Relaxed structures from a DFT study of gaseous Ru(CO)3(PF3); name: tricarbonyl(trifluorophosphine)ruthenium

They can include metastable forms and fragments. An ion may have rearranged or come apart. Learned potentials proposed many of the starting structures.

The neutral form of Ru(CO)3(PF3) (3 C, 3 F, 3 O, 1 P and 1 Ru atoms, singlet), relaxed in ωB97X-D3(BJ):
11
pbc="F F F"
Ru -0.216 0.199 -0.726
C -0.574 -1.454 -1.607
O -0.736 -2.528 -1.956
C -2.08 0.385 -0.202
O -3.168 0.531 0.081
C 1.629 0.19 -1.344
O 2.697 0.222 -1.722
F 0.736 1.97 1.993
P 0.436 0.584 1.31
F -0.494 0.022 2.439
F 1.769 -0.122 1.736

The cation of Ru(CO)3(PF3) (3 C, 3 F, 3 O, 1 P and 1 Ru atoms, charge +1, doublet), relaxed in ωB97X-D3(BJ):
11
pbc="F F F"
Ru -0.474 -0.119 -0.277
C -2.198 -0.536 -1.222
O -3.16 -0.765 -1.749
C -0.908 -1.452 1.137
O -1.147 -2.204 1.935
C -0.013 1.214 -1.684
O 0.252 1.964 -2.475
F 2.276 -0.831 1.372
P 1.478 0.365 0.826
F 1.328 1.236 2.084
F 2.567 1.129 0.054

The anion of Ru(CO)3(PF3) (3 C, 3 F, 3 O, 1 P and 1 Ru atoms, charge -1, doublet), relaxed in ωB97X-D3(BJ):
11
pbc="F F F"
Ru -0.203 0.199 -0.681
C -0.476 -1.529 -1.369
O -0.612 -2.632 -1.686
C -2.046 0.657 -0.42
O -3.16 0.911 -0.244
C 1.497 0.52 -1.506
O 2.533 0.689 -1.991
F 0.89 1.617 2.183
P 0.428 0.314 1.361
F -0.54 -0.202 2.521
F 1.691 -0.543 1.832
